Relaxed crystal structures

NiSn3 (P63/m), relaxed in r2SCAN:
{"group": "P6_3/m", "cell": {"a": 7.109, "c": 3.984}, "sites": [["Ni", "2c", "1/3", "2/3", 0.25], ["Sn", "6h", 0.3763, 0.0695, 0.25]]}

CaSn3 (Pm-3m), relaxed in LDA:
{"group": "Pm-3m", "cell": {"a": 4.632}, "sites": [["Ca", "1a", 0, 0, 0], ["Sn", "3c", 0, 0.5, 0.5]]}

SrSn3 (R-3m), relaxed in r2SCAN:
{"group": "R-3m", "cell": {"a": 6.917, "c": 34.399}, "sites": [["Sr", "6c", 0, 0, 0.138], ["Sr", "6c", 0, 0, 0.297], ["Sn", "18h", 0.4784, 0.5216, 0.1186], ["Sn", "18h", 0.5111, 0.4889, 0.2868]]}

InSn3 (P-4m2), relaxed in r2SCAN:
{"group": "P-4m2", "cell": {"a": 4.52, "c": 6.924}, "sites": [["In", "1a", 0, 0, 0], ["Sn", "1c", 0.5, 0.5, 0.5], ["Sn", "2g", 0, 0.5, 0.2545]]}

LuSn3 (Cmcm), relaxed in r2SCAN:
{"group": "Cmcm", "cell": {"a": 4.352, "b": 21.736, "c": 4.354}, "sites": [["Lu", "4c", 0, 0.0765, 0.25], ["Sn", "4c", 0, 0.4537, 0.25], ["Sn", "4c", 0, 0.6827, 0.25], ["Sn", "4c", 0, 0.8164, 0.25]]}

RhSn3 (Cmce), relaxed in r2SCAN:
{"group": "Cmce", "cell": {"a": 17.276, "b": 6.364, "c": 6.37}, "sites": [["Rh", "8d", 0.0836, 0, 0], ["Sn", "8f", 0, 0.1604, 0.3395], ["Sn", "16g", 0.1677, 0.3218, 0.1792]]}

RaSn3 (P63/mmc), relaxed in r2SCAN:
{"group": "P6_3/mmc", "cell": {"a": 7.622, "c": 5.437}, "sites": [["Ra", "2d", "1/3", "2/3", 0.75], ["Sn", "6h", 0.1344, 0.2688, 0.25]]}

LaSn3 (Cmcm), relaxed in r2SCAN:
{"group": "Cmcm", "cell": {"a": 4.522, "b": 23.628, "c": 4.429}, "sites": [["La", "4c", 0, 0.0821, 0.25], ["Sn", "4c", 0, 0.4604, 0.25], ["Sn", "4c", 0, 0.6884, 0.25], ["Sn", "4c", 0, 0.8099, 0.25]]}

LaSn3 (Cmcm), relaxed in LDA:
{"group": "Cmcm", "cell": {"a": 4.431, "b": 22.829, "c": 4.36}, "sites": [["La", "4c", 0, 0.0803, 0.25], ["Sn", "4c", 0, 0.4586, 0.25], ["Sn", "4c", 0, 0.6872, 0.25], ["Sn", "4c", 0, 0.8117, 0.25]]}
